Relaxed crystal structures

BaBi2 (P21/m), relaxed in r2SCAN+rVV10:
{"group": "P2_1/m", "cell": {"a": 5.267, "b": 4.604, "c": 9.781, "beta": 109}, "sites": [["Ba", "2e", 0.1242, 0.25, 0.207], ["Bi", "2e", 0.4325, 0.25, 0.8871], ["Bi", "2e", 0.7962, 0.25, 0.4777]]}

LaBi2 (C2/m), relaxed in r2SCAN+rVV10:
{"group": "C2/m", "cell": {"a": 17.865, "b": 4.593, "c": 4.694, "beta": 93.5}, "sites": [["La", "4i", 0.1035, 0, 0.234], ["Bi", "4i", 0.4324, 0, 0.2839], ["Bi", "4i", 0.7508, 0, 0.2469]]}

YBi2 (C2/m), relaxed in r2SCAN+rVV10:
{"group": "C2/m", "cell": {"a": 17.195, "b": 4.445, "c": 4.625, "beta": 93.93}, "sites": [["Y", "4i", 0.1029, 0, 0.2352], ["Bi", "4i", 0.4286, 0, 0.2784], ["Bi", "4i", 0.7502, 0, 0.2484]]}

LaBi2 (Pnnm), relaxed in r2SCAN+rVV10:
{"group": "Pnnm", "cell": {"a": 17.829, "b": 4.69, "c": 4.592}, "sites": [["La", "4g", 0.1035, 0.2094, 0], ["Bi", "4g", 0.4323, 0.2026, 0], ["Bi", "4g", 0.2495, 0.6978, 0]]}

LaBi2 (Pnma), relaxed in r2SCAN+rVV10:
{"group": "Pnma", "cell": {"a": 7.381, "b": 4.656, "c": 11.243}, "sites": [["La", "4c", 0.1756, 0.25, 0.3702], ["Bi", "4c", 0.13, 0.25, 0.6954], ["Bi", "4c", 0.1298, 0.25, 0.0604]]}
